Relaxed surfaces of Zr2SnN (P63/mmc)

Miller indices refer to the conventional cell with roughly a = 3.3 Å, c = 14.5 Å. A slab's termination, or an adsorbate's site, needn't be the most stable one. Unless it was free, the lattice is the bulk crystal's, which may come from another functional.

A (10-10) slab (8 N, 8 Sn and 16 Zr atoms), relaxed in PBEsol:
32
Lattice="3.273 0 0 0 14.5452 0 0 0 27.2827" pbc="T T F"
Sn 1.636 3.636 7.535
Zr 0 1.306 8.645
Zr 0 5.967 8.645
N 1.636 0.014 9.373
N 1.636 7.259 9.373
Zr 0 8.42 10.337
Zr 0 13.397 10.337
Sn 0 3.636 10.413
Sn 1.636 10.909 10.935
Zr 1.636 1.26 11.351
Zr 1.636 6.012 11.351
N 0 7.28 12.243
N 0 14.538 12.243
Zr 1.636 8.531 13.161
Zr 1.636 13.287 13.161
Sn 1.636 3.636 13.294
Sn 0 10.909 13.989
Zr 0 1.259 14.122
Zr 0 6.014 14.122
N 1.636 0.007 15.04
N 1.636 7.265 15.04
Zr 0 8.533 15.932
Zr 0 13.285 15.932
Sn 0 3.636 16.347
Zr 1.636 1.148 16.946
Zr 1.636 6.125 16.946
Sn 1.636 10.909 16.869
N 0 7.286 17.91
N 0 14.532 17.91
Zr 1.636 8.578 18.637
Zr 1.636 13.24 18.637
Sn 0 10.909 19.748

A (10-11) slab (8 N, 8 Sn and 16 Zr atoms), relaxed in PBEsol with the first 13 atoms held:
32
Lattice="3.273 0 0 1.6365 14.8188 0 0 0 27.0621" pbc="T T F"
N 3.273 6.054 11.448
Sn 1.636 2.304 11.679
Zr 1.636 14.595 12.149
Zr 1.636 7.095 12.613
N 3.273 13.192 12.839
Zr 3.273 4.471 13.064
Zr 1.636 11.79 13.528
Sn 3.273 9.262 13.998
N 1.636 5.512 14.23
Sn 3.273 1.762 14.462
Zr 3.273 14.052 14.931
Zr 3.273 6.553 15.395
N 1.636 12.65 15.621
Zr 3.273 5.504 7.752
Sn 3.273 2.739 8.544
N 1.637 6.599 8.666
Zr 1.636 0.303 9.547
Zr 3.273 7.552 9.846
N 1.637 13.717 9.991
Zr 1.636 4.927 10.309
Zr 3.273 12.408 10.755
Sn 1.637 9.854 10.96
Zr 1.637 3.955 15.952
Zr 3.273 11.245 16.266
Sn 1.637 8.717 16.789
N 3.273 4.958 17.072
Sn 1.637 1.223 17.398
Zr 1.636 13.444 17.694
Zr 1.637 6.071 18.05
N 3.273 12.13 18.436
Zr 1.637 10.717 18.917
Sn 3.273 8.189 19.582

A (20-21) slab (16 N, 16 Sn and 32 Zr atoms), relaxed in PBEsol with the first 28 atoms held:
64
Lattice="3.273 0 0 1.6365 29.2282 0 0 0 28.1683" pbc="T T F"
Zr 1.636 20.018 11.732
Sn 1.636 2.978 11.97
N 3.273 13.927 12.087
Sn 1.636 24.876 12.205
Zr 1.636 7.836 12.443
Zr 3.273 0.506 12.678
N 3.273 21.165 12.793
Zr 1.636 12.597 12.907
Zr 3.273 5.267 13.142
Sn 1.636 17.454 13.38
N 3.273 28.404 13.498
Sn 3.273 10.124 13.616
Zr 1.636 22.312 13.854
Zr 3.273 14.982 14.089
N 1.636 6.414 14.203
Zr 1.636 27.073 14.318
Zr 3.273 19.743 14.553
Sn 3.273 2.703 14.791
N 1.636 13.652 14.909
Sn 3.273 24.601 15.026
Zr 3.273 7.561 15.264
Zr 1.636 0.231 15.499
N 1.636 20.89 15.614
Zr 3.273 12.322 15.728
Zr 1.636 4.992 15.963
Sn 3.273 17.18 16.202
N 1.636 28.129 16.319
Sn 1.636 9.85 16.437
Sn 1.636 18.031 7.745
Zr 3.273 5.778 7.766
N 1.636 6.957 8.57
Zr 3.273 15.566 8.626
Sn 3.273 3.099 8.821
Zr 3.273 20.285 9.079
N 1.636 14.206 9.228
Zr 3.273 8.015 9.659
N 1.636 21.512 9.944
Zr 1.636 0.753 10.048
Zr 3.273 12.967 10.09
Zr 1.636 5.452 10.366
Sn 1.636 10.432 10.526
Sn 3.273 17.743 10.557
N 1.636 28.616 10.631
Zr 3.273 22.542 11.051
Zr 1.636 15.273 11.314
N 3.273 6.67 11.405
Zr 3.273 27.39 11.524
Zr 3.273 22.046 16.629
Zr 1.636 14.66 16.889
N 3.273 6.092 17.025
Zr 3.273 26.788 17.09
Zr 1.636 19.52 17.353
Sn 1.636 2.447 17.765
N 3.273 13.433 17.775
Sn 1.636 24.32 17.84
Zr 1.636 7.286 17.909
Zr 1.636 29.113 18.307
Zr 1.636 12.055 18.379
N 3.273 20.564 18.443
Sn 3.273 9.563 19.237
N 3.273 27.872 19.166
Zr 1.636 21.788 19.307
Zr 1.636 26.506 19.772
Sn 3.273 24.035 20.65

A (10-12) slab (8 N, 8 Sn and 16 Zr atoms), relaxed in PBEsol:
32
Lattice="3.273 0 0 0 15.6109 0 0 0 25.5875" pbc="T T F"
Zr 0 4.804 7.682
Sn 0 1.962 8.025
Zr 1.636 15.023 8.645
N 1.636 5.705 8.775
N 0 13.559 8.842
Sn 0 9.502 9.08
Zr 1.636 12.128 9.324
Zr 0 6.514 10.045
Zr 1.636 3.83 10.15
Sn 1.636 1.025 11.061
Zr 0 14.051 11.141
N 0 4.705 11.457
N 1.636 12.523 11.497
Sn 1.636 8.462 11.772
Zr 0 11.019 11.9
Zr 0 2.887 12.819
Zr 1.636 5.519 12.768
Zr 1.636 12.998 13.687
Sn 0 15.554 13.816
N 1.636 3.701 14.13
N 0 11.494 14.091
Zr 1.636 9.966 14.446
Sn 0 7.381 14.526
Zr 0 4.576 15.438
Zr 1.636 1.892 15.543
Zr 0 11.889 16.264
Sn 1.636 14.515 16.508
N 1.636 10.457 16.745
N 0 2.7 16.812
Zr 0 8.994 16.942
Sn 1.636 6.444 17.563
Zr 1.636 3.601 17.905
